Relaxed structures from a DFT study of Zn on Si's site next to interstitial Cu in Si (Fd-3m)

They can include metastable forms and reference structures, such as a clean host or a free molecule. Learned potentials proposed many of the starting structures, and made any amorphous part.

A periodic cell (CuSi255Zn, charge -1), relaxed in HSE06:
257
Lattice="-10.8781 10.8781 10.8781 10.8781 -10.8781 10.8781 10.8781 10.8781 -10.8781" pbc="T T T"
Si 9.518 9.518 -9.519
Si 10.881 8.163 -8.158
Si 8.158 10.877 -8.159
Si 9.523 6.805 -6.799
Si 6.798 9.516 -6.8
Si 5.439 5.437 -5.438
Si 10.881 5.443 -5.438
Si 8.16 8.159 -5.438
Si 8.155 13.597 -5.442
Si 9.521 4.083 -4.078
Si 6.798 6.799 -4.08
Si 12.238 6.801 -4.076
Si 4.078 9.516 -4.08
Si 9.518 9.518 -4.076
Si 6.784 12.237 -4.093
Si 5.437 2.729 -2.716
Si 10.881 2.722 -2.717
Si 2.722 5.447 -2.713
Si 8.161 5.443 -2.717
Si 13.6 5.432 -2.728
Si 5.44 8.159 -2.717
Si 10.885 8.166 -2.71
Si 2.719 10.877 -2.719
Si 8.137 10.88 -2.74
Si 5.436 13.597 -2.722
Si 2.719 16.295 -2.697
Si 14.957 1.361 -1.359
Si 6.8 4.083 -1.356
Si 12.238 4.083 -1.359
Si 17.678 4.076 -1.364
Si 4.078 6.804 -1.354
Si 9.521 6.803 -1.357
Si 14.948 6.794 -1.368
Si 1.358 9.518 -1.359
Si 6.801 9.517 -1.359
Si 4.079 12.236 -1.359
Si 9.488 12.237 -1.389
Si 6.794 14.958 -1.361
Si 9.532 1.362 -1.345
Si 1.357 14.943 -1.345
Si 5.437 0.002 0
Si 10.886 -0.001 0.009
Si 16.312 -0.001 0.004
Si 2.72 2.719 -0.003
Si 8.16 2.721 0.003
Si 13.598 2.722 0
Si 0.002 5.437 -0.002
Si 5.44 5.443 0.003
Si 10.882 5.445 0.005
Si 16.315 5.435 -0.01
Si 2.72 8.163 0.004
Si 8.167 8.166 0.008
Si 5.442 10.878 0.001
Si 10.847 10.904 -0.031
Si 2.72 13.589 0.009
Si -0.003 16.315 0.003
Si 4.074 -1.356 1.359
Si 9.519 -1.36 1.362
Si 14.955 -1.362 1.361
Si 1.363 1.356 1.358
Si 6.798 1.36 1.36
Si 12.241 1.362 1.364
Si 17.676 1.359 1.36
Si -1.346 4.065 1.358
Si 4.079 4.079 1.359
Si 9.518 4.083 1.361
Si 14.957 4.083 1.36
Si 1.359 6.799 1.36
Si 6.802 6.801 1.36
Si 12.238 6.812 1.361
Si 4.081 9.52 1.361
Si 9.535 9.523 1.363
Si 1.357 12.234 1.364
Si 6.803 12.237 1.36
Si 4.079 14.956 1.362
Si 1.359 17.677 1.36
Si 5.43 -2.711 2.721
Si 2.718 0 2.721
Si 8.158 0 2.72
Si 13.596 -0.001 2.719
Si 0.008 2.711 2.72
Si 5.434 2.715 2.72
Si 10.878 2.722 2.72
Si 16.315 2.72 2.718
Si -2.698 5.417 2.72
Si 2.72 5.439 2.719
Si 8.15 5.432 2.723
Si 13.593 5.446 2.716
Si -0.001 8.16 2.717
Si 5.442 8.16 2.721
Si 10.884 8.157 2.742
Si 2.72 10.879 2.719
Si 8.167 10.878 2.719
Si -0.003 13.597 2.72
Si 5.442 13.597 2.719
Si -2.713 16.325 2.723
Si 2.719 16.317 2.721
Si 4.078 -4.079 4.081
Si 1.361 -1.358 4.082
Si 6.798 -1.359 4.081
Si 12.239 -1.362 4.078
Si -1.36 1.358 4.08
Si 4.077 1.358 4.081
Si 9.518 1.361 4.08
Si 14.952 1.36 4.075
Si 1.361 4.078 4.08
Si 6.792 4.073 4.079
Si 12.238 4.083 4.08
Si 17.676 4.078 4.078
Si -1.359 6.799 4.078
Si 4.081 6.799 4.078
Si 9.509 6.794 4.071
Si 1.359 9.523 4.075
Si 6.803 9.519 4.078
Si 12.235 9.514 4.084
Si -1.364 12.237 4.08
Si 4.081 12.236 4.078
Si 1.358 14.957 4.08
Si 2.72 -2.718 5.442
Si 8.16 -2.721 5.438
Si 13.598 -2.723 5.438
Si 0 0 5.442
Si 5.437 -0.001 5.442
Si 10.881 -0.001 5.435
Si 16.308 -0.002 5.43
Si 2.719 2.719 5.442
Si 8.153 2.716 5.441
Si 13.595 2.72 5.438
Si -5.439 5.441 5.44
Si 0 5.442 5.436
Si 5.438 5.437 5.44
Si 10.868 5.435 5.438
Si -2.723 8.158 5.44
Si 2.72 8.167 5.43
Si 8.16 8.157 5.44
Si -0.001 10.88 5.438
Si 5.442 10.877 5.438
Si 10.884 10.855 5.441
Si -2.716 13.607 5.438
Si 2.719 13.594 5.435
Si 13.542 8.122 5.476
Si -5.403 10.933 5.475
Si 14.948 -6.79 6.803
Si 6.798 -4.079 6.799
Si 12.238 -4.083 6.796
Si 4.077 -1.359 6.804
Si 9.523 -1.359 6.793
Si 1.359 1.359 6.804
Si 6.796 1.359 6.802
Si 12.237 1.359 6.799
Si -1.361 4.08 6.794
Si 4.079 4.079 6.802
Si 9.514 4.075 6.8
Si 14.955 4.078 6.798
Si -4.078 6.797 6.801
Si 1.36 6.813 6.785
Si 6.798 6.799 6.799
Si 12.22 6.757 6.84
Si -1.359 9.52 6.798
Si 4.081 9.519 6.798
Si 9.509 9.527 6.803
Si 1.359 12.238 6.799
Si 6.802 12.238 6.797
Si -4.039 12.254 6.84
Si 4.078 14.952 6.793
Si 2.717 5.459 8.138
Si 8.161 -5.442 8.155
Si 5.439 -2.721 8.161
Si 10.881 -2.721 8.154
Si 2.719 0 8.167
Si 8.165 -0.004 8.15
Si -0.005 2.724 8.155
Si 5.431 2.712 8.168
Si 10.875 2.716 8.161
Si -2.719 5.438 8.159
Si 8.154 5.436 8.161
Si -5.439 8.158 8.156
Si 0 8.161 8.156
Si 5.438 8.157 8.161
Si 10.868 8.16 8.163
Si -2.698 10.877 8.181
Si 2.72 10.878 8.159
Si 8.15 10.875 8.166
Si 5.44 13.595 8.154
Si 12.238 -6.8 9.515
Si 9.521 -4.081 9.514
Si 1.362 -1.355 9.536
Si 6.803 -1.351 9.51
Si 4.074 1.357 9.536
Si 9.514 1.359 9.519
Si 1.36 4.108 9.489
Si 6.794 4.076 9.521
Si -6.801 6.799 9.52
Si -1.361 6.803 9.518
Si 4.079 6.796 9.519
Si 9.513 6.797 9.522
Si -4.081 9.52 9.52
Si 1.361 9.518 9.519
Si 6.792 9.519 9.524
Si -6.799 12.237 9.515
Si 2.693 2.75 10.847
Si 8.16 -8.162 10.876
Si 2.741 -2.721 10.885
Si 8.162 -2.718 10.868
Si 5.44 -0.023 10.885
Si 10.875 -0.001 10.878
Si -2.723 2.724 10.874
Si 8.152 2.715 10.883
Si -5.442 5.442 10.879
Si -0.005 5.442 10.874
Si 5.431 5.43 10.886
Si -8.161 8.16 10.878
Si -2.723 8.161 10.879
Si 2.718 8.155 10.879
Si 8.153 8.157 10.881
Si 1.271 1.448 12.15
Si 6.839 -4.12 12.222
Si 4.083 -1.364 12.236
Si 9.514 -1.36 12.238
Si 6.785 1.359 12.239
Si -1.39 4.109 12.239
Si 4.074 4.061 12.241
Si 9.514 4.079 12.239
Si -4.094 6.813 12.239
Si 1.359 6.794 12.238
Si 6.796 6.795 12.238
Si 5.475 -2.756 13.543
Zn 2.583 0.134 13.463
Si 8.151 0.003 13.594
Si 5.44 2.713 13.62
Si -0.032 2.75 13.572
Si 2.719 5.43 13.597
Si -2.741 5.459 13.596
Si 0 8.155 13.597
Si 5.437 8.155 13.599
Cu 3.917 -1.2 14.797
Si 6.803 4.088 14.949
Si 4.079 -4.076 14.958
Si 6.795 -1.36 14.958
Si -1.343 1.357 14.953
Si 4.083 1.362 14.962
Si -4.077 4.078 14.958
Si 1.362 4.061 14.953
Si -1.36 6.796 14.958
Si 4.077 6.793 14.956
Si -2.711 2.712 16.31
Si 2.742 2.713 16.319
Si -5.438 5.437 16.317
Si 0.007 5.43 16.31
Si 4.079 -1.36 17.674
Si 1.36 1.359 17.664
Si -1.358 4.076 17.673
Si 2.715 0.003 19.03
Si 0.004 2.715 19.031
Si 1.36 -1.36 20.393
Si -1.36 1.359 20.393
Si 0 -0.001 21.754

A periodic cell (CuSi255Zn, charge +1, net moment 2 μB), relaxed in DD-r2SCAN (8.5% exact exchange):
257
Lattice="-10.8755 10.8755 10.8755 10.8755 -10.8755 10.8755 10.8755 10.8755 -10.8755" pbc="T T T"
Si 9.516 9.515 -9.517
Si 10.875 8.157 -8.158
Si 8.158 10.874 -8.155
Si 6.797 9.516 -6.798
Si 8.157 8.156 -5.439
Si 13.592 8.156 -5.442
Si 5.441 10.871 -5.433
Si 5.442 16.306 -5.433
Si 4.079 4.08 -4.076
Si 6.793 6.8 -4.081
Si 12.232 6.799 -4.088
Si 9.512 9.529 -4.091
Si 6.797 12.236 -4.078
Si 5.438 2.715 -2.716
Si 2.719 5.437 -2.718
Si 8.152 5.431 -2.723
Si 13.607 5.451 -2.734
Si 5.436 8.155 -2.717
Si 10.883 8.179 -2.741
Si 8.157 10.877 -2.718
Si 5.435 13.591 -2.72
Si 4.079 1.358 -1.356
Si 1.36 4.077 -1.359
Si 6.798 4.077 -1.353
Si 12.243 4.087 -1.39
Si 4.078 6.796 -1.358
Si 9.491 6.846 -1.407
Si 1.359 9.515 -1.359
Si 6.793 9.519 -1.362
Si 4.074 12.234 -1.361
Si 4.077 17.672 -1.36
Si 13.649 2.711 -0.055
Si 10.867 5.493 -0.055
Si 5.441 0.002 0.004
Si 10.863 0.013 0.008
Si 16.318 -0.004 0.007
Si 2.718 2.718 0
Si 8.169 2.707 0.008
Si 0.002 5.429 0.009
Si 5.438 5.433 0.005
Si 2.719 8.156 0.001
Si 8.152 8.161 0.007
Si 0.001 10.875 0
Si 5.436 10.876 0.001
Si 2.718 13.594 0
Si 8.154 13.595 -0.001
Si -0.001 16.313 0
Si 5.436 16.312 -0.001
Si 2.717 19.031 -0.001
Si 0 21.749 -0.001
Si 12.291 1.36 1.304
Si 9.516 4.134 1.303
Si 4.078 -1.361 1.36
Si 9.51 -1.353 1.376
Si 14.947 -1.358 1.361
Si 1.36 1.358 1.359
Si 6.803 1.354 1.376
Si 17.678 1.359 1.359
Si -1.357 4.074 1.364
Si 4.076 4.075 1.363
Si 14.984 4.086 1.352
Si 1.36 6.797 1.361
Si 6.798 6.791 1.361
Si 12.243 6.828 1.352
Si -1.357 9.517 1.36
Si 4.079 9.514 1.358
Si 9.515 9.522 1.359
Si 1.36 12.233 1.358
Si 6.796 12.236 1.358
Si 4.077 14.953 1.359
Si 1.358 17.672 1.359
Cu 12.062 3.906 1.532
Si 10.872 -2.721 2.722
Si 16.31 -2.718 2.723
Si 2.719 -0.001 2.718
Si 8.112 -0.044 2.746
Si 13.586 0.013 2.731
Si 0.002 2.717 2.721
Si 5.435 2.716 2.722
Si 16.32 2.715 2.723
Si -2.714 5.437 2.721
Si 2.718 5.438 2.72
Si 8.169 5.43 2.731
Si 13.649 5.493 2.727
Si 0.001 8.157 2.719
Si 5.438 8.154 2.723
Si 10.871 8.164 2.723
Si -2.713 10.882 2.716
Si 2.719 10.874 2.719
Si 8.154 10.878 2.72
Si -0.002 13.593 2.717
Si 5.437 13.595 2.718
Si 2.71 16.305 2.716
Zn 10.722 2.566 2.872
Si 9.513 -4.08 4.081
Si 14.95 -4.077 4.08
Si 1.358 -1.359 4.075
Si 6.76 -1.396 4.088
Si 12.219 -1.354 4.084
Si -1.359 1.362 4.076
Si 4.076 1.357 4.081
Si 14.961 1.358 4.08
Si -4.073 4.079 4.079
Si 1.36 4.079 4.08
Si 6.803 4.063 4.084
Si 12.291 4.134 4.078
Si -1.357 6.798 4.079
Si 4.079 6.794 4.08
Si 9.514 6.805 4.08
Si -4.066 9.529 4.082
Si 1.36 9.515 4.078
Si 6.796 9.516 4.078
Si -1.358 12.237 4.078
Si 4.078 12.234 4.075
Si 1.354 14.949 4.076
Si -4.08 14.955 4.078
Si -1.361 17.673 4.075
Si 4.063 17.658 4.077
Si 9.417 1.261 4.177
Si 10.876 -5.437 5.438
Si 16.311 -5.438 5.437
Si 8.15 -2.73 5.444
Si 13.59 -2.716 5.436
Si 0.002 0.006 5.432
Si 5.426 -0.007 5.444
Si -2.717 2.718 5.44
Si 2.719 2.72 5.438
Si 13.586 2.707 5.425
Si 0 5.439 5.44
Si 5.441 5.434 5.436
Si 10.863 5.43 5.425
Si -2.718 8.156 5.437
Si 2.718 8.155 5.437
Si 8.152 8.161 5.442
Si 13.587 8.161 5.442
Si -0.002 10.874 5.436
Si 5.436 10.877 5.436
Si -2.721 13.593 5.436
Si 2.717 13.593 5.433
Si -0.002 16.312 5.433
Si 5.437 16.311 5.433
Si 10.848 -0.044 5.482
Si 8.113 2.692 5.482
Si 9.519 -6.798 6.797
Si 6.794 -4.087 6.8
Si 12.234 -4.078 6.799
Si 4.069 -1.362 6.8
Si 9.506 -1.395 6.833
Si 14.95 -1.359 6.797
Si 6.761 1.35 6.833
Si 1.358 1.363 6.797
Si 12.219 1.354 6.791
Si -1.359 4.08 6.798
Si 4.078 4.078 6.799
Si 9.51 4.063 6.791
Si 14.947 4.077 6.796
Si -4.076 6.8 6.801
Si 1.36 6.799 6.8
Si 6.797 6.794 6.797
Si 12.233 6.791 6.796
Si -6.795 9.519 6.801
Si -1.359 9.516 6.797
Si 4.08 9.512 6.794
Si 9.517 9.516 6.798
Si -4.079 12.236 6.797
Si 1.359 12.235 6.791
Si 6.81 12.231 6.784
Si -1.36 14.954 6.791
Si 4.08 14.951 6.787
Si -0.005 13.59 8.15
Si 5.46 13.602 8.134
Si 10.877 -8.157 8.157
Si 8.161 -5.44 8.157
Si 5.442 -2.714 8.152
Si 10.875 -2.741 8.179
Si 2.716 0.005 8.157
Si 8.15 -0.007 8.168
Si 13.59 0.002 8.154
Si 0 2.72 8.157
Si 5.415 2.719 8.179
Si 10.873 2.716 8.159
Si -2.719 5.437 8.159
Si 2.717 5.439 8.158
Si 8.158 5.434 8.154
Si 13.589 5.433 8.157
Si -5.44 8.155 8.158
Si -0.004 8.158 8.159
Si 5.436 8.155 8.158
Si 10.871 8.154 8.156
Si -8.158 10.876 8.159
Si -2.724 10.871 8.153
Si 2.711 10.871 8.152
Si 8.158 10.876 8.158
Si 9.519 -9.517 9.516
Si 6.807 -6.8 9.514
Si 4.085 -4.071 9.509
Si 9.517 -4.093 9.531
Si 6.794 -1.362 9.525
Si 1.356 -1.349 9.514
Si -1.361 1.363 9.516
Si 4.063 1.361 9.531
Si 9.513 1.357 9.518
Si -4.081 4.08 9.515
Si 1.358 4.079 9.517
Si 6.795 4.078 9.516
Si 12.231 4.075 9.518
Si -1.361 6.799 9.52
Si 4.077 6.798 9.517
Si 9.514 6.794 9.515
Si -9.515 9.514 9.515
Si -4.078 9.517 9.52
Si 1.358 9.517 9.522
Si 6.8 9.512 9.514
Si -1.361 12.234 9.509
Si 4.126 12.211 9.468
Si 8.161 -8.158 10.877
Si 5.452 -5.424 10.862
Si 2.732 -2.704 10.862
Si 8.161 -2.719 10.878
Si -0.002 0.005 10.877
Si 5.437 0.005 10.878
Si 2.71 2.722 10.884
Si 8.156 2.72 10.875
Si -0.001 5.438 10.876
Si 5.436 5.439 10.877
Si -2.718 8.16 10.879
Si 2.713 8.157 10.881
Si 8.157 8.155 10.876
Si 6.807 -4.076 12.238
Si 4.08 -1.35 12.238
Si 1.354 1.362 12.24
Si 6.797 1.363 12.236
Si -1.362 4.08 12.234
Si 4.077 4.079 12.236
Si 9.514 4.079 12.234
Si -4.08 6.797 12.236
Si 1.356 6.796 12.238
Si 6.794 6.799 12.234
Si 5.46 -2.697 13.587
Si 2.717 0.005 13.596
Si -0.002 2.721 13.596
Si 5.437 2.72 13.595
Si -2.72 5.438 13.593
Si 2.718 5.438 13.595
Si 8.154 5.439 13.595
Si -5.46 8.135 13.594
Si 4.126 -4.03 14.978
Si 1.359 -1.353 14.954
Si -1.358 1.36 14.952
Si 4.078 1.363 14.955
Si -4.078 4.078 14.951
Si 1.36 4.08 14.956
Si -0.002 0.002 16.315
Si 5.436 0.001 16.313
Si -2.713 2.722 16.307
Si 2.719 2.719 16.315
Si 1.36 1.36 17.674

A periodic cell (CuSi255Zn, net moment 1 μB), relaxed in DD-r2SCAN (8.5% exact exchange):
257
Lattice="-10.8755 10.8755 10.8755 10.8755 -10.8755 10.8755 10.8755 10.8755 -10.8755" pbc="T T T"
Si 9.516 9.517 -9.518
Si 10.883 8.165 -8.159
Si 8.156 10.875 -8.158
Si 9.529 6.811 -6.799
Si 5.442 5.447 -5.432
Si 8.156 8.159 -5.441
Si 5.439 16.309 -5.434
Si 9.52 4.079 -4.077
Si 6.798 6.805 -4.076
Si 12.235 6.796 -4.087
Si 4.076 9.516 -4.077
Si 9.512 9.519 -4.086
Si 6.783 12.237 -4.091
Si 4.076 14.952 -4.074
Si 4.083 4.11 -4.046
Si 5.442 2.725 -2.71
Si 8.152 5.435 -2.721
Si 13.586 5.419 -2.738
Si 2.719 5.458 -2.698
Si 10.864 8.147 -2.731
Si 5.437 8.16 -2.715
Si 2.718 10.875 -2.717
Si 8.136 10.874 -2.74
Si 5.436 13.593 -2.718
Si 2.718 16.301 -2.705
Si 4.077 1.361 -1.36
Si 6.798 4.08 -1.352
Si 12.235 4.07 -1.361
Si 9.511 6.792 -1.364
Si 14.975 6.756 -1.401
Si 1.357 9.517 -1.358
Si 6.796 9.519 -1.358
Si 12.219 9.517 -1.383
Si 4.078 12.234 -1.357
Si 9.475 12.253 -1.401
Si 1.359 14.946 -1.35
Si 9.529 1.358 -1.345
Si 4.078 6.811 -1.345
Si 0 0.001 -0.001
Si 5.436 -0.001 -0.001
Si 10.883 -0.003 0.008
Si 16.314 -0.001 0
Si 2.717 2.721 -0.001
Si 8.156 2.715 0.003
Si 13.596 2.714 0
Si 5.437 5.442 0.004
Si 10.864 5.426 -0.009
Si 13.597 8.108 -0.049
Si 2.717 8.166 0.009
Si 8.158 8.153 -0.004
Si -0.003 10.875 0.001
Si 5.438 10.877 0.003
Si 2.719 13.589 0.006
Si -0.001 16.311 0.001
Si 4.078 -1.36 1.358
Si 9.516 -1.361 1.361
Si 14.953 -1.361 1.359
Si 1.358 1.362 1.358
Si 6.795 1.356 1.36
Si 12.239 1.357 1.364
Si 17.673 1.359 1.358
Si 4.076 4.079 1.36
Si 9.512 4.07 1.363
Si 14.951 4.074 1.361
Si 1.357 6.798 1.36
Si 6.796 6.799 1.362
Si 12.219 6.774 1.361
Si -1.363 9.52 1.363
Si 4.078 9.521 1.365
Si 9.517 9.514 1.358
Si 1.357 12.233 1.362
Si 6.801 12.235 1.36
Si -1.362 14.955 1.361
Si 4.08 14.952 1.36
Si 1.36 17.672 1.359
Si 5.438 -2.719 2.718
Si 10.876 -2.72 2.72
Si 16.311 -2.72 2.718
Si 2.718 0.002 2.717
Si 8.156 -0.002 2.719
Si 13.594 -0.002 2.721
Si -0.002 2.721 2.719
Si 5.43 2.712 2.717
Si 10.876 2.715 2.721
Si 16.314 2.717 2.719
Si -2.724 5.442 2.722
Si 2.718 5.439 2.719
Si 8.136 5.416 2.717
Si 13.597 5.434 2.724
Si -0.003 8.158 2.719
Si 5.438 8.159 2.721
Si 2.717 10.878 2.721
Si 8.163 10.878 2.722
Si -0.004 13.593 2.719
Si 5.441 13.594 2.72
Si -2.7 16.335 2.72
Si 2.719 16.312 2.718
Si 10.838 8.112 2.756
Si 14.953 -4.079 4.08
Si 1.363 -1.355 4.076
Si 6.797 -1.361 4.078
Si 12.233 -1.361 4.081
Si 17.67 -1.359 4.075
Si -1.361 1.36 4.076
Si 4.074 1.357 4.078
Si 9.515 1.357 4.079
Si 14.95 1.359 4.076
Si -4.08 4.078 4.078
Si 1.357 4.08 4.078
Si 6.783 4.065 4.081
Si 12.232 4.075 4.081
Si -1.363 6.802 4.079
Si 4.078 6.799 4.078
Si 9.475 6.755 4.096
Si 14.947 6.79 4.091
Si 1.357 9.519 4.077
Si 6.801 9.516 4.078
Si 12.247 9.461 4.076
Si -1.363 12.237 4.081
Si 4.081 12.234 4.077
Si -4.049 14.988 4.083
Si 1.359 14.952 4.075
Si 2.721 -2.719 5.434
Si 8.159 -2.72 5.437
Si 13.593 -2.72 5.44
Si 0.001 0.002 5.435
Si 5.438 0 5.436
Si 10.873 0 5.441
Si 16.305 -0.002 5.431
Si -2.72 2.719 5.435
Si 2.718 2.721 5.437
Si 8.156 2.716 5.438
Si 13.594 2.718 5.44
Si -0.002 5.442 5.435
Si 5.436 5.439 5.437
Si 10.877 5.432 5.448
Si -2.726 8.161 5.435
Si 2.719 8.163 5.433
Si 8.155 8.16 5.446
Si -0.004 10.875 5.437
Si 5.441 10.877 5.438
Si -2.716 13.6 5.443
Si 2.717 13.589 5.432
Si 0 16.313 5.434
Si 13.583 8.136 5.453
Si -5.406 10.9 5.48
Si 6.8 -4.08 6.796
Si 12.233 -4.081 6.798
Si 4.076 -1.359 6.793
Si 9.512 -1.36 6.801
Si 1.356 1.362 6.794
Si 6.796 1.359 6.797
Si 12.233 1.359 6.799
Si -1.362 4.083 6.792
Si 4.076 4.082 6.796
Si 9.513 4.073 6.802
Si -4.081 6.8 6.798
Si 1.359 6.806 6.789
Si 6.795 6.797 6.801
Si 12.238 6.783 6.817
Si -1.362 9.517 6.798
Si 4.08 9.517 6.796
Si 9.527 9.52 6.795
Si -4.049 12.239 6.832
Si 1.359 12.232 6.796
Si 6.805 12.234 6.795
Si 4.083 14.943 6.786
Si 2.718 5.451 8.145
Si 8.159 -5.439 8.156
Si 5.441 -2.71 8.154
Si 10.873 -2.719 8.158
Si 2.721 0.005 8.153
Si 8.152 0.003 8.161
Si 0.001 2.728 8.151
Si 5.439 2.723 8.152
Si 10.874 2.716 8.161
Si -2.72 5.44 8.156
Si 8.155 5.437 8.159
Si -5.443 8.16 8.154
Si -0.001 8.158 8.155
Si 5.437 8.158 8.159
Si 10.876 8.155 8.159
Si -8.155 10.875 8.155
Si -2.7 10.877 8.178
Si 2.719 10.874 8.155
Si 8.16 10.874 8.156
Si 0 13.59 8.157
Si 5.441 13.592 8.155
Si 6.8 -6.798 9.515
Si 12.233 -6.797 9.514
Si 9.511 -4.076 9.519
Si 6.788 -1.351 9.526
Si 4.072 1.372 9.509
Si 9.512 1.36 9.521
Si -4.081 4.082 9.516
Si 1.363 4.097 9.502
Si 6.795 4.079 9.519
Si -6.797 6.798 9.517
Si -1.36 6.799 9.516
Si 4.078 6.798 9.517
Si 9.515 6.797 9.518
Si -9.515 9.517 9.515
Si -4.079 9.516 9.517
Si 1.36 9.515 9.516
Si 6.799 9.517 9.515
Si 4.08 12.233 9.514
Si -0.038 0.037 10.831
Si 8.159 -8.157 10.875
Si 5.441 -5.441 10.884
Si 10.873 -5.437 10.876
Si 8.149 -2.713 10.882
Si 5.412 0.016 10.886
Si -2.721 2.726 10.879
Si 2.708 2.734 10.855
Si 8.149 2.716 10.88
Si -5.439 5.439 10.877
Si 0.001 5.44 10.874
Si 5.433 5.435 10.879
Si -8.158 8.156 10.875
Si -2.72 8.157 10.876
Si 2.718 8.156 10.876
Si 8.155 8.157 10.876
Si 9.512 -6.794 12.235
Si 6.788 -4.068 12.243
Si 4.075 -1.401 12.193
Si 1.371 1.356 12.18
Si 6.786 1.368 12.25
Si -1.349 4.075 12.239
Si 4.078 4.071 12.239
Si -4.077 6.796 12.236
Si 1.36 6.796 12.236
Si 6.797 6.798 12.235
Cu 1.582 -1.206 12.387
Si 5.412 -2.708 13.611
Si 8.15 0.002 13.597
Si 0.021 2.698 13.577
Si 5.469 2.761 13.619
Si -2.715 5.437 13.593
Si 2.72 5.436 13.594
Zn 2.78 0.186 13.782
Si -1.339 1.353 14.948
Si 6.786 -1.345 14.963
Si 4.177 1.446 15.04
Si -4.071 4.076 14.953
Si 1.373 4.062 14.951
Si -6.795 6.795 14.952
Si -1.356 6.793 14.955
Si 0.021 -0.018 16.293
Si -2.707 2.714 16.308
Si 2.748 2.753 16.348
Si -5.435 5.436 16.311
Si 0.007 5.429 16.307
Si 4.078 -1.356 17.666
Si 1.373 1.356 17.657
Si -1.354 4.075 17.67
Si 0.007 2.712 19.024
Si -1.356 1.361 20.388
